Relaxed surfaces of CaLaTiCrO6 (P21)

Miller indices refer to the conventional cell with roughly a = 5.5 Å, b = 5.5 Å, c = 7.7 Å, beta = 90.1°. A slab's termination, or an adsorbate's site, needn't be the most stable one. Unless it was free, the lattice is the bulk crystal's, which may come from another functional.

A (100) slab (4 Ca, 4 Cr, 4 La, 24 O and 4 Ti atoms), relaxed in r2SCAN+U:
40
Lattice="5.4509 0 0 0 7.7052 0 0 0 26.2863" pbc="T T F"
O 4.447 3.907 8.049
O 4.431 7.625 8.106
O 2.387 5.823 8.777
Ca 5.314 1.979 8.937
Cr 2.864 3.872 9.06
La 5.448 5.645 9.089
Ti 2.95 7.637 9.096
O 2.945 1.887 9.15
O 1.073 0.237 10.136
O 1.129 3.609 10.126
O 3.796 4.174 10.664
O 3.792 7.362 10.703
La 2.654 2.037 11.623
Cr 5.43 3.869 11.74
O 0.367 5.798 11.716
Ti 0.082 7.676 11.722
O 5.089 1.899 11.776
Ca 2.73 5.701 12.078
O 1.534 0.255 12.92
O 1.511 3.626 12.959
O 4.237 4.079 13.327
O 4.26 7.451 13.366
Ca 0.004 2.004 14.208
Cr 2.705 3.836 14.546
O 2.364 5.806 14.509
Ti 2.808 0.029 14.565
O 3.092 1.907 14.57
La 5.38 5.668 14.664
O 1.066 0.343 15.584
O 1.07 3.531 15.622
O 3.854 4.097 16.161
O 3.798 7.469 16.151
O 0.219 5.818 17.136
Ti 0.224 0.069 17.191
La 2.722 2.061 17.198
Cr 0.138 3.833 17.226
Ca 2.588 5.726 17.351
O 5.112 1.883 17.508
O 1.705 0.08 18.18
O 1.721 3.799 18.237

A (100) slab (4 Ca, 4 Cr, 4 La, 24 O and 4 Ti atoms), relaxed in r2SCAN+U:
40
Lattice="5.4509 0 0 0 7.7052 0 0 0 26.2191" pbc="T T F"
O 3.728 3.981 8.017
O 3.724 7.575 8.096
La 2.816 2.058 8.787
O 5.324 1.896 8.934
O 0.359 5.832 8.902
Cr 5.322 3.926 9.018
Ca 2.676 5.697 9.139
Ti 5.224 7.618 9.051
O 1.661 0.237 10.102
O 1.597 3.654 10.091
O 4.374 4.016 10.631
O 4.406 7.518 10.683
Ca 0.08 2.004 11.465
O 2.447 5.811 11.614
Ti 2.633 0.02 11.684
Cr 2.733 3.857 11.711
O 3.128 1.907 11.773
La 5.443 5.678 11.965
O 1.156 0.291 12.835
O 1.148 3.573 12.872
O 3.874 4.141 13.348
O 3.881 7.423 13.385
La 2.717 2.036 14.254
O 0.403 5.807 14.447
Cr 0.008 3.856 14.508
Ti 5.359 7.694 14.535
O 5.172 1.903 14.605
Ca 2.806 5.71 14.754
O 1.681 0.197 15.537
O 1.649 3.697 15.588
O 4.322 4.059 16.129
O 4.387 7.477 16.118
Ca 5.402 2.015 17.079
Ti 2.499 0.096 17.169
Cr 2.596 3.788 17.201
O 3.084 1.882 17.318
O 2.599 5.818 17.285
La 0.09 5.655 17.431
O 1 0.138 18.124
O 1.002 3.732 18.202

A (001) slab (4 Ca, 4 Cr, 4 La, 24 O and 4 Ti atoms), relaxed in r2SCAN+U with the first 16 atoms held:
40
Lattice="5.4509 0 0 0 5.4898 0 0 0 29.4566" pbc="T T F"
Cr 2.722 1.369 11.977
Cr 5.447 4.109 11.97
O 1.525 5.317 12.221
O 1.156 2.538 12.272
Ca 0.041 1.148 13.824
La 2.697 3.965 13.783
O 3.128 1.425 13.931
O 5.11 4.197 13.931
O 1.155 2.516 15.525
O 1.559 5.288 15.557
Ti 2.721 1.363 15.817
Ti 5.446 4.103 15.836
O 4.284 0.178 16.096
O 3.88 2.95 16.128
O 2.385 1.269 17.722
O 0.403 4.041 17.721
O 1.252 2.595 7.921
O 1.487 5.363 7.897
Ti 2.661 1.455 8.23
Ti 0.123 4.201 8.234
O 4.2 0.042 8.386
O 4.012 2.785 8.411
O 2.384 1.29 10.023
O 0.426 4.088 10.029
Ca 2.829 4.298 10.001
La 5.383 1.495 10.085
O 3.886 2.935 11.644
O 4.245 0.155 11.701
La 5.429 1.524 17.838
Ca 2.763 4.335 17.832
O 3.85 2.966 19.427
O 4.304 0.192 19.459
Cr 2.709 1.347 19.728
Cr 0.025 4.093 19.721
O 1.606 5.228 19.934
O 1.113 2.474 19.963
Ca 5.343 1.09 21.354
La 2.837 3.88 21.445
O 3.069 1.496 21.671
O 5.126 4.23 21.674

A (010) slab (4 Ca, 4 Cr, 4 La, 24 O and 4 Ti atoms), relaxed in r2SCAN+U with the first 16 atoms held:
40
Lattice="5.4898 0 0 -0.0119 7.7052 0 0 0 26.1727" pbc="T T F"
O 1.281 1.896 11.405
Cr 1.369 3.856 11.742
La 3.965 5.662 11.717
Ti 1.363 7.696 11.741
Ca 4.33 2.002 11.787
O 1.425 5.81 12.148
O 2.962 0.301 12.901
O 2.94 3.555 12.902
O 0.19 0.27 13.305
O 0.161 3.605 13.271
O 4.197 5.81 14.131
La 1.513 2.043 14.443
Ti 4.115 0.01 14.466
Cr 4.109 3.849 14.468
Ca 1.148 5.703 14.512
O 4.053 1.895 14.874
O 0.426 3.829 8.037
O 0.424 0.051 8.121
O 3.975 5.842 8.693
Ca 1.475 5.731 8.851
O 3.994 1.88 9.032
La 1.471 2.062 9.018
Cr 4.306 3.918 9.002
Ti 4.374 7.653 9.035
O 2.555 4.085 10.132
O 2.442 7.476 10.176
O 5.228 3.985 10.63
O 5.168 7.522 10.687
O 2.418 7.428 15.496
O 2.493 4.145 15.554
O 5.329 4.023 16.04
O 5.208 7.506 16.043
O 1.244 1.874 17.024
Ti 1.605 7.667 17.128
Ca 4.27 1.969 17.168
Cr 1.558 3.862 17.159
La 4.126 5.649 17.316
O 1.231 5.82 17.567
O 3.137 0.09 18.051
O 3.163 3.743 18.129

A (11-2) slab (8 Ca, 8 Cr, 8 La, 48 O and 8 Ti atoms), relaxed in r2SCAN+U with the first 32 atoms held:
80
Lattice="7.7363 0 0 0.0466 10.9127 0 0 0 26.2227" pbc="T T F"
O 1.042 10.256 11.309
La 0.922 1.897 11.72
Ca 4.69 1.925 11.69
O 4.876 4.368 11.725
Ti 2.954 4.785 11.729
Ti 6.819 4.797 11.713
O 1.012 5.177 11.725
La 1.149 7.662 11.697
Cr 2.973 10.244 11.723
Cr 6.845 10.252 11.72
Ca 5.019 7.703 11.797
O 4.911 10.24 12.063
O 2.707 0.879 12.912
O 7.122 3.33 12.94
O 3.263 6.38 12.879
O 7.02 8.654 12.896
O 7.096 0.493 13.296
O 2.711 3.69 13.299
O 6.558 5.976 13.284
O 2.648 9.041 13.282
O 4.891 2.082 14.04
Ca 0.849 4.664 14.422
Ti 2.979 7.536 14.444
La 5.045 10.401 14.429
Cr 2.958 2.078 14.451
Cr 6.822 2.071 14.454
La 4.818 4.636 14.452
O 1.035 7.107 14.456
Ti 6.85 7.524 14.46
O 4.908 7.917 14.456
Ca 1.178 10.442 14.528
O 1.024 2.067 14.794
O 6.715 0.339 8.029
O 6.877 5.762 8.035
O 2.791 3.797 8.066
O 2.839 9.261 8.053
O 4.869 7.501 8.663
O 4.906 2.318 8.847
La 4.998 4.888 8.917
La 4.792 10.075 8.933
O 1.025 1.767 9.022
Ti 6.759 1.799 9.033
Ti 2.866 2.314 9.035
Cr 2.968 7.67 9.045
Ca 0.974 10.138 8.977
Ca 1.018 5.016 9.056
Cr 6.777 7.355 9.063
O 1.007 7.494 9.24
O 3.234 0.566 10.137
O 7.051 3.679 10.094
O 3.087 5.868 10.111
O 6.627 9.076 10.117
O 6.562 0.983 10.649
O 6.512 6.364 10.644
O 2.741 3.166 10.656
O 3.219 8.6 10.663
O 3.085 0.446 15.539
O 6.689 3.693 15.54
O 7.144 9.176 15.51
O 3.216 5.993 15.566
O 2.734 8.666 16.047
O 6.526 0.9 16.118
O 3.213 3.227 16.065
O 6.642 6.454 16.053
O 1.056 4.83 16.966
Cr 6.798 4.668 17.14
Cr 3.052 4.967 17.131
Ti 6.9 10.017 17.127
La 1.025 2.205 17.176
La 1.075 7.344 17.17
Ca 4.81 7.446 17.216
O 4.877 9.933 17.163
Ti 3.07 10.527 17.159
Ca 4.996 2.319 17.309
O 1.039 10.5 17.296
O 4.927 4.802 17.422
O 3.129 1.08 18.14
O 6.926 8.539 18.125
O 6.968 3.106 18.178
O 2.919 6.553 18.171

A (112) slab (8 Ca, 8 Cr, 8 La, 48 O and 8 Ti atoms), relaxed in r2SCAN+U with the first 32 atoms held:
80
Lattice="7.7363 0 0 -0.0636 10.9246 0 0 0 26.299" pbc="T T F"
O 0.925 3.428 11.338
La 0.867 0.7 11.595
Ca 4.635 0.73 11.623
Ti 2.869 3.438 11.767
Ti 6.74 3.422 11.755
O 0.905 8.55 11.752
Cr 2.839 8.893 11.765
Cr 6.704 8.89 11.758
O 4.772 9.304 11.771
Ca 4.909 6.084 11.945
La 1.039 6.184 11.903
O 4.797 3.424 12.147
O 2.607 1.863 12.94
O 6.91 4.981 12.891
O 3.137 7.313 12.913
O 7.004 10.399 13.023
O 7.049 2.265 13.345
O 2.537 4.594 13.276
O 6.484 7.695 13.301
O 2.593 10.039 13.382
O 4.821 0.686 14.066
La 4.699 8.882 14.323
Ca 0.731 8.912 14.351
Ti 2.899 0.68 14.483
Ti 6.764 0.696 14.495
O 4.801 5.808 14.481
Cr 2.863 6.148 14.486
Cr 6.735 6.151 14.493
O 0.931 6.562 14.499
La 4.934 3.442 14.632
Ca 1.068 3.342 14.673
O 0.957 0.682 14.875
O 6.69 2.459 8.012
O 2.736 4.422 8.124
O 6.795 7.895 8.131
O 2.771 9.865 8.092
O 4.783 6.099 8.684
O 4.836 0.557 8.943
La 4.839 3.344 8.862
Ca 0.836 3.378 8.96
Cr 2.864 0.528 9.051
Cr 6.771 0.876 9.072
O 0.976 1.004 9.105
Ti 2.906 5.924 9.11
Ti 6.69 6.424 9.11
La 4.753 9.03 9.072
O 0.892 6.113 9.234
Ca 1.014 8.88 9.152
O 2.964 7.728 10.065
O 6.927 10.064 10.127
O 3.141 2.287 10.242
O 6.491 4.532 10.151
O 6.5 1.813 10.704
O 3.126 5.077 10.726
O 6.439 7.265 10.687
O 2.682 10.524 10.683
O 3.026 2.288 15.558
O 6.999 4.505 15.553
O 3.071 7.741 15.604
O 6.533 9.977 15.565
O 6.471 1.783 16.063
O 2.675 4.963 16.085
O 3.064 10.511 16.105
O 6.538 7.317 16.184
La 0.827 6.115 17.116
O 0.932 3.167 17.241
Cr 2.913 3.249 17.182
O 4.804 3.649 17.182
Cr 6.742 3.583 17.185
Ca 4.804 6.011 17.197
Ti 2.913 8.599 17.188
O 0.936 8.878 17.163
Ti 6.654 9.104 17.172
La 1.095 0.748 17.326
Ca 4.818 0.662 17.382
O 4.771 8.99 17.508
O 2.991 1.655 18.222
O 6.813 5.161 18.171
O 2.85 7.127 18.166
O 6.803 10.598 18.183
